Relaxed structures: Fd-3m ZnRh2O4(110) on F-43m CdSe(110)

1 cell of ZnRh2O4(110) on 2 of CdSe(110), with [1-10] along [001]; the film is strained by +1.6% and +1.6% in the plane and −1.4% along its normal. The learned potential PET-MAD placed the film on the substrate, for up to three pairs of terminations. DFT then relaxed up to 6 Å on each side of the interface, with the rest of the substrate held and the rest of the film rigid, and the same atoms of each slab alone.

The strained slab of Fd-3m ZnRh2O4(110) alone (64 O, 32 Rh and 16 Zn atoms), relaxed in r2SCAN+rVV10:
112
Lattice="0 6.1109 0 -8.6421 0 0 0 0 38.4" pbc="T T F"
O -2.311 4.619 7.316
O -6.243 4.078 7.401
Rh -4.375 4.368 7.468
Zn -0.936 3.617 7.835
O -4.347 2.895 8.724
O -4.2 5.857 8.691
Rh -6.35 2.793 8.822
Rh -2.208 5.924 8.84
O -8.418 2.782 8.94
O -0.16 5.85 8.979
Rh -8.613 1.248 10.313
Zn -3.219 2.829 10.313
O -6.551 4.144 10.299
Rh -8.598 4.342 10.324
O -2.021 4.496 10.27
Zn -5.382 5.837 10.256
O -2.038 1.224 10.357
O -6.56 1.307 10.355
O -8.483 2.783 11.698
O -0.085 5.862 11.682
Rh -6.444 2.767 11.788
Rh -2.135 5.867 11.791
O -4.385 2.787 11.905
O -4.186 5.843 11.895
O -2.234 1.144 13.266
Rh -4.285 1.26 13.267
O -6.338 1.378 13.265
Zn -1.062 2.784 13.265
O -6.345 4.204 13.265
Rh -4.285 4.315 13.264
O -2.225 4.428 13.266
Zn -7.506 5.847 13.266
O -4.386 2.786 14.638
O -4.182 5.843 14.639
Rh -6.445 2.789 14.75
Rh -2.125 5.843 14.748
O -8.502 2.791 14.859
O -0.068 5.84 14.858
O -2.024 1.148 16.231
Rh -8.606 1.26 16.23
O -6.546 1.373 16.232
Zn -3.185 2.791 16.232
O -6.555 4.199 16.232
Rh -8.606 4.315 16.233
O -2.017 4.433 16.231
Zn -5.383 5.84 16.231
O -8.503 2.788 17.605
O -0.065 5.841 17.604
Rh -6.446 2.788 17.714
Rh -2.123 5.845 17.716
O -4.389 2.785 17.824
O -4.181 5.846 17.825
O -2.234 1.144 19.198
Rh -4.285 1.26 19.198
O -6.338 1.378 19.197
Zn -1.062 2.784 19.197
O -6.345 4.204 19.197
Rh -4.285 4.315 19.196
O -2.225 4.428 19.198
Zn -7.506 5.847 19.198
O -4.386 2.786 20.57
O -4.182 5.843 20.57
Rh -6.445 2.789 20.682
Rh -2.125 5.843 20.68
O -8.502 2.791 20.791
O -0.068 5.84 20.79
O -2.024 1.148 22.163
Rh -8.606 1.26 22.162
O -6.546 1.373 22.164
Zn -3.185 2.791 22.163
O -6.555 4.199 22.164
Rh -8.606 4.315 22.164
O -2.017 4.433 22.163
Zn -5.383 5.84 22.163
O -8.503 2.788 23.536
O -0.065 5.841 23.536
Rh -6.446 2.788 23.646
Rh -2.123 5.845 23.648
O -4.389 2.785 23.756
O -4.181 5.846 23.757
O -2.234 1.144 25.13
Rh -4.285 1.26 25.13
O -6.338 1.378 25.129
Zn -1.062 2.784 25.129
O -6.345 4.204 25.129
Rh -4.285 4.315 25.128
O -2.225 4.428 25.13
Zn -7.506 5.847 25.13
O -4.383 2.787 26.504
O -4.186 5.842 26.495
Rh -6.438 2.812 26.606
Rh -2.126 5.822 26.609
O -8.492 2.808 26.727
O -0.084 5.834 26.699
O -2.011 1.087 28.101
Rh -8.617 1.282 28.074
O -6.56 1.449 28.129
Zn -3.195 2.78 28.144
Rh -8.599 4.304 28.091
O -6.533 4.257 28.065
O -2.014 4.375 28.067
Zn -5.351 5.872 28.093
O -8.409 2.791 29.428
O -0.167 5.831 29.474
Rh -6.359 2.85 29.563
Rh -2.241 5.838 29.575
O -4.359 2.778 29.721
O -4.251 5.905 29.692
Zn -7.64 0.565 30.573
Rh -4.248 1.284 30.964
O -2.402 0.892 31.053
O -6.286 1.583 31.134

The interface (22 Cd, 64 O, 32 Rh, 22 Se and 16 Zn atoms), relaxed in r2SCAN+rVV10:
156
Lattice="0 6.1109 0 -8.6421 0 0 0 0 60.48" pbc="T T F"
Se -6.476 1.693 7.213
Se -2.155 1.693 7.213
Cd -8.637 0.479 7.945
Cd -4.316 0.479 7.945
Cd -6.477 3.071 9.438
Cd -2.156 3.071 9.438
Se -8.639 4.598 9.607
Se -4.318 4.598 9.607
Se -6.477 1.574 11.675
Se -2.156 1.574 11.675
Cd -8.637 0.041 11.764
Cd -4.316 0.041 11.764
Cd -6.482 3.055 13.87
Cd -2.16 3.055 13.87
Se -4.321 4.583 13.87
Se 0 4.583 13.87
Cd -4.321 0 16.03
Cd 0 0 16.03
Se -6.482 1.528 16.03
Se -2.16 1.528 16.03
Cd -6.482 3.055 18.191
Cd -2.16 3.055 18.191
Se -4.321 4.583 18.191
Se 0 4.583 18.191
Cd -4.321 0 20.351
Cd 0 0 20.351
Se -6.482 1.528 20.351
Se -2.16 1.528 20.351
Cd -6.482 3.055 22.512
Cd -2.16 3.055 22.512
Se -4.321 4.583 22.512
Se 0 4.583 22.512
Cd -4.504 0.231 24.468
Cd -8.477 0.01 24.639
Se -2.127 1.412 24.581
Se -6.562 1.762 24.868
Se -4.419 4.341 26.266
Cd -2.036 3.201 26.469
Se -0.052 4.768 26.929
Cd -6.567 3.321 27.509
Cd -4.261 6.095 28.067
Se -2.589 1.802 28.774
Se -6.506 0.96 28.977
Cd -0.463 0.183 29.169
O -5.931 3.887 29.631
Rh -3.676 3.84 29.754
O -1.94 4.599 29.772
O -8.358 2.259 30.998
Rh -6.316 2.395 30.959
Rh -6.291 5.435 30.962
O -4.251 5.37 31.05
Zn -3.138 0.852 31.133
O -4.289 2.545 31.133
O -8.31 5.486 31.093
Zn -0.773 3.848 31.173
O -6.452 0.854 32.331
O -6.225 3.947 32.391
Rh -8.477 0.866 32.451
Rh -4.187 3.946 32.547
O -1.895 0.885 32.612
O -2.134 3.925 32.654
Zn -5.272 0.879 33.96
O -8.605 2.298 33.96
Rh -2.016 2.408 33.988
O -4.084 2.509 33.994
Zn -7.457 3.942 33.967
O -4.073 5.384 33.996
Rh -2.011 5.468 33.987
O -8.604 5.573 33.983
O -1.917 0.884 35.344
O -2.12 3.941 35.344
Rh -8.501 0.884 35.454
Rh -4.179 3.938 35.456
O -6.444 0.887 35.563
O -6.236 3.937 35.564
Zn -3.117 0.887 36.937
O -8.393 2.294 36.937
Rh -6.34 2.412 36.938
O -4.289 2.528 36.938
Zn -0.919 3.936 36.937
O -4.28 5.355 36.938
Rh -6.34 5.468 36.936
O -8.4 5.579 36.937
O -6.441 0.886 38.31
O -6.237 3.94 38.31
Rh -8.5 0.883 38.421
Rh -4.18 3.939 38.42
O -1.915 0.881 38.53
O -2.123 3.942 38.529
Zn -5.24 0.881 39.903
O -8.601 2.299 39.904
Rh -2.019 2.413 39.902
O -4.079 2.524 39.903
Zn -7.439 3.943 39.903
O -4.072 5.35 39.902
Rh -2.019 5.468 39.904
O -8.61 5.583 39.904
O -1.917 0.884 41.276
O -2.12 3.941 41.276
Rh -8.501 0.884 41.386
Rh -4.179 3.938 41.387
O -6.444 0.887 41.495
O -6.236 3.937 41.496
Zn -3.117 0.887 42.869
O -8.393 2.294 42.868
Rh -6.34 2.412 42.87
O -4.289 2.528 42.87
Zn -0.919 3.936 42.869
O -4.28 5.355 42.87
Rh -6.34 5.468 42.868
O -8.4 5.579 42.869
O -6.441 0.886 44.242
O -6.237 3.94 44.242
Rh -8.5 0.883 44.353
Rh -4.18 3.939 44.352
O -1.915 0.881 44.462
O -2.123 3.942 44.461
Zn -5.24 0.881 45.835
O -8.601 2.299 45.836
Rh -2.019 2.413 45.834
O -4.079 2.524 45.835
Zn -7.439 3.943 45.835
O -4.072 5.35 45.834
Rh -2.019 5.468 45.836
O -8.61 5.583 45.836
O -1.917 0.884 47.208
O -2.12 3.941 47.208
Rh -8.501 0.884 47.318
Rh -4.179 3.938 47.319
O -6.444 0.887 47.427
O -6.236 3.937 47.428
Zn -3.157 0.882 48.799
O -8.398 2.303 48.803
Rh -6.331 2.405 48.795
O -4.288 2.523 48.799
Zn -0.952 3.939 48.78
O -4.289 5.354 48.797
Rh -6.332 5.475 48.792
O -8.399 5.578 48.802
O -6.45 0.884 50.154
O -6.226 3.941 50.165
Rh -8.496 0.884 50.259
Rh -4.177 3.939 50.332
O -1.879 0.886 50.361
O -2.143 3.943 50.377
Zn -7.63 3.938 51.423
O -3.996 2.478 51.673
O -3.992 5.401 51.674
O -8.596 2.307 51.761
Rh -2.036 2.418 51.756
Rh -2.032 5.465 51.757
O -8.593 5.573 51.758
Zn -5.136 0.881 51.858
O -1.745 0.888 53.004
Rh -8.24 0.882 53.128
O -6.407 0.874 53.287

The strained slab of Fd-3m ZnRh2O4(110) alone (64 O, 32 Rh and 16 Zn atoms), relaxed in r2SCAN+rVV10:
112
Lattice="0 6.1109 0 -8.6421 0 0 0 0 38.4" pbc="T T F"
O -2.077 3.937 7.318
Rh -3.899 3.938 7.495
O -6.035 3.939 7.571
Zn -0.819 3.939 8.766
O -8.329 2.336 8.919
Rh -6.375 2.433 8.855
O -4.292 2.513 8.856
Rh -6.375 5.444 8.855
O -4.293 5.363 8.856
O -8.329 5.542 8.919
Zn -3.349 0.882 9.185
O -6.492 0.883 10.22
O -6.188 3.939 10.249
Rh -8.512 0.883 10.251
Rh -4.167 3.938 10.341
O -1.924 0.883 10.429
O -2.129 3.939 10.44
Zn -5.285 0.882 11.8
O -8.614 2.3 11.791
Rh -2.015 2.416 11.797
O -4.077 2.502 11.793
Zn -7.489 3.938 11.796
O -4.077 5.373 11.793
Rh -2.015 5.461 11.796
O -8.614 5.577 11.79
O -1.922 0.883 13.158
O -2.126 3.94 13.157
Rh -8.507 0.883 13.268
Rh -4.184 3.937 13.269
O -6.449 0.885 13.377
O -6.241 3.935 13.378
Rh -6.345 5.467 14.749
Zn -3.123 0.886 14.751
O -8.398 2.293 14.75
Rh -6.346 2.411 14.752
O -4.294 2.526 14.752
Zn -0.924 3.935 14.751
O -4.286 5.353 14.751
O -8.405 5.578 14.751
O -6.447 0.885 16.123
O -6.243 3.939 16.124
Rh -8.505 0.881 16.235
Rh -4.186 3.938 16.234
O -1.92 0.88 16.344
O -2.128 3.941 16.343
Zn -5.245 0.879 17.717
O -8.607 2.298 17.717
Rh -2.024 2.411 17.715
O -4.084 2.522 17.717
Zn -7.444 3.941 17.717
O -4.077 5.348 17.716
Rh -2.024 5.466 17.718
O -8.615 5.582 17.718
O -1.922 0.883 19.09
O -2.126 3.94 19.089
Rh -8.507 0.883 19.2
Rh -4.184 3.937 19.201
O -6.449 0.885 19.309
O -6.241 3.935 19.31
Zn -3.123 0.886 20.683
O -8.398 2.293 20.682
Rh -6.346 2.411 20.684
O -4.294 2.526 20.683
Zn -0.924 3.935 20.683
O -4.286 5.353 20.683
Rh -6.345 5.467 20.681
O -8.405 5.578 20.683
O -6.447 0.885 22.055
O -6.243 3.939 22.056
Rh -8.505 0.881 22.167
Rh -4.186 3.938 22.166
O -1.92 0.88 22.276
O -2.128 3.941 22.275
Zn -5.245 0.879 23.649
O -8.607 2.298 23.649
Rh -2.024 2.411 23.647
O -4.084 2.522 23.648
Zn -7.444 3.941 23.648
O -4.077 5.348 23.648
Rh -2.024 5.466 23.65
O -8.615 5.582 23.649
O -1.922 0.883 25.022
O -2.126 3.94 25.021
Rh -8.507 0.883 25.131
Rh -4.184 3.937 25.133
O -6.449 0.885 25.241
O -6.241 3.935 25.242
Zn -3.162 0.881 26.613
O -8.404 2.302 26.616
Rh -6.336 2.403 26.608
O -4.293 2.522 26.613
Zn -0.957 3.937 26.594
O -4.294 5.352 26.611
Rh -6.338 5.473 26.606
O -8.404 5.576 26.616
O -6.455 0.883 27.968
O -6.231 3.94 27.979
Rh -8.502 0.882 28.072
Rh -4.182 3.938 28.145
O -1.884 0.885 28.174
O -2.148 3.942 28.191
Zn -7.635 3.937 29.237
O -4.001 2.476 29.486
O -3.997 5.4 29.488
O -8.601 2.305 29.574
Rh -2.041 2.417 29.57
Rh -2.037 5.464 29.571
O -8.598 5.572 29.572
Zn -5.141 0.88 29.671
O -1.751 0.886 30.818
Rh -8.245 0.881 30.942
O -6.413 0.873 31.101

The interface (22 Cd, 64 O, 32 Rh, 22 Se and 16 Zn atoms), relaxed in r2SCAN+rVV10:
156
Lattice="0 6.1109 0 -8.6421 0 0 0 0 60.48" pbc="T T F"
Se -6.476 1.693 6.934
Se -2.155 1.693 6.934
Cd -8.637 0.479 7.666
Cd -4.316 0.479 7.666
Cd -6.477 3.071 9.159
Cd -2.156 3.071 9.159
Se -8.639 4.598 9.329
Se -4.318 4.598 9.329
Se -6.477 1.574 11.396
Se -2.156 1.574 11.396
Cd -8.637 0.041 11.485
Cd -4.316 0.041 11.485
Cd -6.482 3.055 13.591
Cd -2.16 3.055 13.591
Se -4.321 4.583 13.591
Se 0 4.583 13.591
Cd -4.321 0 15.752
Cd 0 0 15.752
Se -6.482 1.528 15.752
Se -2.16 1.528 15.752
Cd -6.482 3.055 17.912
Cd -2.16 3.055 17.912
Se -4.321 4.583 17.912
Se 0 4.583 17.912
Cd -4.321 0 20.073
Cd 0 0 20.073
Se -6.482 1.528 20.073
Se -2.16 1.528 20.073
Cd -6.482 3.055 22.233
Cd -2.16 3.055 22.233
Se -4.321 4.583 22.233
Se 0 4.583 22.233
Cd -0.056 0.163 24.272
Se -6.385 1.466 24.389
Cd -4.223 6.047 24.434
Se -2.204 1.648 24.452
Se -8.38 4.328 26.09
Cd -6.181 2.893 26.59
Cd -2.112 3.35 26.772
Se -4.337 4.743 26.812
Cd -7.898 0.034 27.77
Se -1.658 1.037 27.848
Se -6.802 1.971 29.063
Cd -4.714 5.769 29.343
Rh -0.669 2.387 29.521
O -2.591 2.639 29.967
O -2.626 5.683 29.982
O -0.59 1.245 31.221
O -0.556 4.022 31.207
Rh -2.625 4.151 31.226
O -4.689 4.269 31.199
O -4.659 0.962 31.266
Rh -2.648 1.086 31.264
Zn -5.633 2.613 31.431
Zn -8.351 5.665 31.586
O -2.52 2.625 32.643
O -2.742 5.668 32.638
Rh -0.472 2.626 32.688
Rh -4.789 5.658 32.68
O -7.043 2.614 32.81
O -6.861 5.669 32.812
O -4.898 0.967 34.183
Rh -6.947 1.086 34.185
O -0.363 1.189 34.173
Zn -3.731 2.608 34.191
O -0.362 4.035 34.178
Rh -6.95 4.136 34.187
O -4.904 4.237 34.186
Zn -1.548 5.667 34.204
O -7.054 2.61 35.549
O -6.85 5.664 35.549
Rh -0.47 2.607 35.661
Rh -4.793 5.663 35.659
O -2.527 2.605 35.769
O -2.735 5.666 35.768
O -4.684 0.963 37.142
Rh -2.631 1.081 37.143
O -0.58 1.196 37.143
Zn -5.852 2.605 37.142
O -0.572 4.023 37.143
Rh -2.631 4.136 37.141
O -4.691 4.248 37.142
Zn -8.051 5.667 37.142
O -2.529 2.608 38.515
O -2.733 5.665 38.515
Rh -0.471 2.608 38.625
Rh -4.791 5.662 38.626
O -7.056 2.611 38.734
O -6.848 5.661 38.735
O -4.893 0.968 40.109
Rh -6.952 1.081 40.107
O -0.37 1.192 40.108
Zn -3.73 2.611 40.108
O -0.363 4.018 40.107
Rh -6.952 4.136 40.109
O -4.901 4.252 40.109
Zn -1.531 5.66 40.108
O -7.054 2.61 41.481
O -6.85 5.664 41.481
Rh -0.47 2.607 41.592
Rh -4.793 5.663 41.591
O -2.527 2.605 41.701
O -2.735 5.666 41.7
O -4.684 0.963 43.073
Rh -2.631 1.081 43.075
O -0.58 1.196 43.075
Zn -5.852 2.605 43.074
O -0.572 4.023 43.075
Rh -2.631 4.136 43.073
O -4.691 4.248 43.074
Zn -8.051 5.667 43.074
O -2.529 2.608 44.447
O -2.733 5.665 44.447
Rh -0.471 2.608 44.557
Rh -4.791 5.662 44.558
O -7.056 2.611 44.666
O -6.848 5.661 44.667
O -4.893 0.968 46.041
Rh -6.952 1.081 46.039
O -0.37 1.192 46.04
Zn -3.73 2.611 46.04
O -0.363 4.018 46.039
Rh -6.952 4.136 46.041
O -4.901 4.252 46.041
Zn -1.531 5.66 46.04
O -7.054 2.61 47.413
O -6.85 5.664 47.413
Rh -0.47 2.607 47.524
Rh -4.793 5.663 47.523
O -2.527 2.605 47.633
O -2.735 5.666 47.632
O -4.694 0.962 49.021
Rh -2.63 1.078 48.992
O -0.579 1.174 48.995
Zn -5.879 2.607 48.99
O -0.581 4.04 48.992
Rh -2.632 4.139 48.99
O -4.695 4.254 49.019
Zn -8.009 5.661 49.003
O -2.525 2.61 50.369
O -2.721 5.664 50.364
Rh -0.45 2.608 50.496
Rh -4.791 5.663 50.51
O -7.05 2.608 50.584
O -6.84 5.664 50.61
Zn -1.097 5.665 51.444
Zn -3.968 2.608 51.621
O -0.296 1.182 51.871
O -0.296 4.036 51.87
O -4.847 0.95 52.009
Rh -6.958 1.112 52.017
Rh -6.958 4.103 52.018
O -4.848 4.27 52.012
O -6.833 2.608 53.199
O -6.809 5.666 53.305
Rh -4.904 5.659 53.535

The strained slab of Fd-3m ZnRh2O4(110) alone (64 O, 32 Rh and 16 Zn atoms), relaxed in r2SCAN+rVV10:
112
Lattice="0 6.1109 0 -8.6421 0 0 0 0 38.4" pbc="T T F"
Rh -0.641 2.618 7.201
O -2.522 2.615 7.505
O -2.431 5.67 7.623
Rh -2.636 1.066 8.785
O -0.535 1.214 8.821
O -0.535 4.009 8.818
Rh -2.637 4.163 8.785
O -4.612 0.995 8.93
O -4.612 4.234 8.93
Zn -8.334 5.668 9.213
Zn -5.441 2.614 9.361
O -2.515 2.614 10.206
O -2.714 5.67 10.201
Rh -0.471 2.613 10.292
Rh -4.765 5.67 10.283
O -7.044 2.614 10.439
O -6.833 5.67 10.431
O -4.896 0.99 11.794
Rh -6.946 1.087 11.803
O -0.365 1.192 11.786
Zn -3.697 2.614 11.79
O -0.365 4.035 11.786
Rh -6.947 4.142 11.803
O -4.896 4.237 11.793
Zn -1.543 5.669 11.8
O -7.049 2.616 13.158
O -6.845 5.67 13.158
Rh -0.465 2.612 13.269
Rh -4.788 5.669 13.268
O -2.523 2.611 13.378
O -2.73 5.672 13.377
Rh -2.626 4.142 14.749
O -4.679 0.968 14.75
Rh -2.627 1.086 14.752
O -0.575 1.202 14.752
Zn -5.848 2.61 14.751
O -0.567 4.029 14.752
O -4.686 4.253 14.751
Zn -8.046 5.673 14.751
O -2.524 2.614 16.124
O -2.728 5.671 16.123
Rh -0.467 2.614 16.234
Rh -4.786 5.668 16.235
O -7.051 2.616 16.343
O -6.844 5.666 16.344
O -4.888 0.973 17.718
Rh -6.947 1.087 17.715
O -0.365 1.198 17.717
Zn -3.725 2.617 17.717
O -0.358 4.024 17.716
Rh -6.948 4.142 17.718
O -4.896 4.258 17.718
Zn -1.526 5.666 17.717
O -7.049 2.616 19.089
O -6.845 5.67 19.09
Rh -0.465 2.612 19.201
Rh -4.788 5.669 19.2
O -2.523 2.611 19.31
O -2.73 5.672 19.309
O -4.679 0.968 20.682
Rh -2.627 1.086 20.684
O -0.575 1.202 20.683
Zn -5.848 2.61 20.683
O -0.567 4.029 20.683
Rh -2.626 4.142 20.681
O -4.686 4.253 20.683
Zn -8.046 5.673 20.683
O -2.524 2.614 22.056
O -2.728 5.671 22.055
Rh -0.467 2.614 22.166
Rh -4.786 5.668 22.167
O -7.051 2.616 22.275
O -6.844 5.666 22.276
O -4.888 0.973 23.649
Rh -6.947 1.087 23.647
O -0.365 1.198 23.649
Zn -3.725 2.617 23.649
O -0.358 4.024 23.648
Rh -6.948 4.142 23.65
O -4.896 4.258 23.649
Zn -1.526 5.666 23.649
O -7.049 2.616 25.021
O -6.845 5.67 25.022
Rh -0.465 2.612 25.133
Rh -4.788 5.669 25.132
O -2.523 2.611 25.242
O -2.73 5.672 25.241
O -4.69 0.968 26.63
Rh -2.626 1.084 26.601
O -0.574 1.18 26.603
Zn -5.874 2.612 26.598
O -0.576 4.045 26.601
Rh -2.627 4.144 26.599
O -4.69 4.26 26.628
Zn -8.005 5.667 26.612
O -2.52 2.616 27.978
O -2.716 5.67 27.973
Rh -0.445 2.614 28.105
Rh -4.786 5.668 28.119
O -7.046 2.614 28.193
O -6.835 5.67 28.219
Zn -1.092 5.67 29.053
Zn -3.963 2.614 29.23
O -0.291 1.188 29.48
O -0.291 4.042 29.479
O -4.842 0.955 29.617
Rh -6.953 1.118 29.626
Rh -6.954 4.109 29.627
O -4.843 4.275 29.62
O -6.828 2.614 30.808
O -6.804 5.672 30.914
Rh -4.899 5.665 31.144
